Relaxed structures: Fm-3m Pt(110) on P63/mmc Be(10-11)

5 cells of Pt(110) on 6 of Be(10-11), with [1-11] along [1-210]; the film is strained by +1.5% and −0.5% in the plane and −0.4% along its normal. The learned potential PET-MAD placed the film on the substrate, for up to three pairs of terminations. DFT then relaxed up to 6 Å on each side of the interface, with the rest of the substrate held and the rest of the film rigid, and the same atoms of each slab alone.

The interface (Be72Pt45), relaxed in r2SCAN+rVV10:
117
Lattice="-6.7842 0 0 -2.2614 -8.1512 0 0 0 34.56" pbc="T T F"
Be -6.788 -4.212 6.537
Be -4.526 -4.212 6.537
Be -2.265 -4.212 6.537
Be -5.657 -0.136 6.537
Be -3.396 -0.136 6.537
Be -1.134 -0.136 6.537
Be -7.921 -6.058 6.769
Be -5.659 -6.058 6.769
Be -3.398 -6.058 6.769
Be -6.79 -1.982 6.769
Be -4.528 -1.982 6.769
Be -2.267 -1.982 6.769
Be -6.787 -7.341 8.183
Be -4.526 -7.341 8.183
Be -2.264 -7.341 8.183
Be -5.656 -3.265 8.183
Be -3.395 -3.265 8.183
Be -1.134 -3.265 8.183
Be -6.787 -5.15 8.529
Be -4.525 -5.15 8.529
Be -2.264 -5.15 8.529
Be -5.656 -1.074 8.529
Be -3.395 -1.074 8.529
Be -1.133 -1.074 8.529
Be -7.918 -6.428 9.919
Be -5.656 -6.428 9.919
Be -3.395 -6.428 9.919
Be -6.787 -2.352 9.919
Be -4.525 -2.352 9.919
Be -2.264 -2.352 9.919
Be -7.916 -4.228 10.224
Be -5.655 -4.228 10.224
Be -3.393 -4.228 10.224
Be -6.785 -0.153 10.224
Be -4.524 -0.153 10.224
Be -2.263 -0.153 10.224
Be -3.379 -1.415 11.623
Be -6.797 -5.477 11.654
Be -4.515 -5.489 11.659
Be -2.264 -5.479 11.67
Be -5.655 -1.414 11.669
Be -1.137 -1.416 11.654
Be -7.919 -7.357 11.929
Be -4.507 -3.299 11.947
Be -2.257 -3.298 11.94
Be -5.653 -7.355 11.964
Be -3.411 -7.374 11.969
Be -6.776 -3.283 11.966
Be -4.517 -0.494 13.321
Be -5.64 -4.556 13.39
Be -7.926 -4.526 13.426
Be -6.745 -0.485 13.363
Be -3.38 -4.552 13.481
Be -2.338 -0.499 13.476
Be -3.37 -2.388 13.568
Be -1.123 -2.313 13.638
Be -4.6 -6.471 13.667
Be -6.83 -6.433 13.676
Be -2.259 -6.437 13.654
Be -5.56 -2.314 13.746
Be -3.336 -7.696 14.888
Be -6.769 -3.463 14.972
Be -7.921 -7.773 15.139
Be -2.202 -3.507 15.203
Be -5.912 -5.442 15.311
Be -4.456 -3.603 15.308
Be -4.017 -1.329 15.273
Be -3.591 -5.628 15.392
Be -8.115 -5.627 15.574
Be -1.152 -1.493 16.047
Be -5.069 -7.48 16.265
Be -5.725 -2.332 16.696
Pt -2.672 -7.101 16.905
Pt -7.381 -3.992 16.989
Pt -2.996 -2.387 17.005
Pt -4.807 -0.317 17.089
Pt -4.91 -5.319 17.209
Pt -0.466 -1.428 18.284
Pt -4.903 -7.87 18.545
Pt -7.257 -6.228 18.572
Pt -2.713 -4.662 18.608
Pt -5.017 -3.034 18.694
Pt -2.704 -7.114 19.893
Pt -7.281 -3.789 19.935
Pt -2.713 -2.145 19.887
Pt -4.979 -0.542 19.903
Pt -4.991 -5.457 19.982
Pt -0.468 -1.345 21.241
Pt -4.983 -7.879 21.314
Pt -7.27 -6.255 21.312
Pt -2.734 -4.596 21.323
Pt -5.001 -2.963 21.361
Pt -2.735 -7.047 22.7
Pt -4.996 -5.417 22.7
Pt -7.258 -3.787 22.7
Pt -2.735 -2.156 22.7
Pt -4.996 -0.526 22.7
Pt -4.995 -7.861 24.056
Pt -7.256 -6.231 24.056
Pt -2.733 -4.601 24.056
Pt -4.995 -2.971 24.056
Pt -0.472 -1.341 24.056
Pt -2.731 -7.045 25.428
Pt -4.992 -5.415 25.428
Pt -7.253 -3.784 25.428
Pt -2.731 -2.154 25.428
Pt -4.992 -0.524 25.428
Pt -4.987 -7.859 26.929
Pt -7.248 -6.229 26.929
Pt -2.725 -4.599 26.929
Pt -4.987 -2.969 26.929
Pt -0.464 -1.339 26.929
Pt -2.722 -7.044 28.089
Pt -4.983 -5.414 28.089
Pt -7.245 -3.784 28.089
Pt -2.722 -2.153 28.089
Pt -4.983 -0.523 28.089

The strained slab of Fm-3m Pt(110) alone (Pt45), relaxed in r2SCAN+rVV10:
45
Lattice="-6.7842 0 0 -2.2614 -8.1512 0 0 0 24" pbc="T T F"
Pt -2.743 -6.991 6.639
Pt -5.005 -5.361 6.639
Pt -7.266 -3.731 6.639
Pt -2.744 -2.1 6.639
Pt -5.005 -0.47 6.639
Pt -5.005 -7.807 7.778
Pt -7.267 -6.177 7.778
Pt -2.744 -4.546 7.778
Pt -5.005 -2.916 7.778
Pt -0.482 -1.286 7.778
Pt -2.745 -6.994 9.295
Pt -5.006 -5.364 9.295
Pt -7.268 -3.733 9.295
Pt -2.745 -2.103 9.295
Pt -5.006 -0.473 9.295
Pt -5.007 -7.81 10.615
Pt -7.268 -6.179 10.615
Pt -2.745 -4.549 10.615
Pt -5.007 -2.919 10.615
Pt -0.484 -1.289 10.615
Pt -2.746 -6.994 12.01
Pt -5.007 -5.364 12.01
Pt -7.269 -3.734 12.01
Pt -2.746 -2.103 12.01
Pt -5.007 -0.473 12.01
Pt -5.006 -7.808 13.365
Pt -7.267 -6.178 13.365
Pt -2.744 -4.548 13.365
Pt -5.006 -2.918 13.365
Pt -0.483 -1.288 13.365
Pt -2.742 -6.992 14.737
Pt -5.003 -5.362 14.737
Pt -7.264 -3.731 14.737
Pt -2.742 -2.101 14.737
Pt -5.003 -0.471 14.737
Pt -4.998 -7.806 16.238
Pt -7.259 -6.176 16.238
Pt -2.736 -4.546 16.238
Pt -4.998 -2.916 16.238
Pt -0.475 -1.286 16.238
Pt -2.733 -6.991 17.398
Pt -4.994 -5.361 17.398
Pt -7.256 -3.731 17.398
Pt -2.733 -2.1 17.398
Pt -4.994 -0.47 17.398
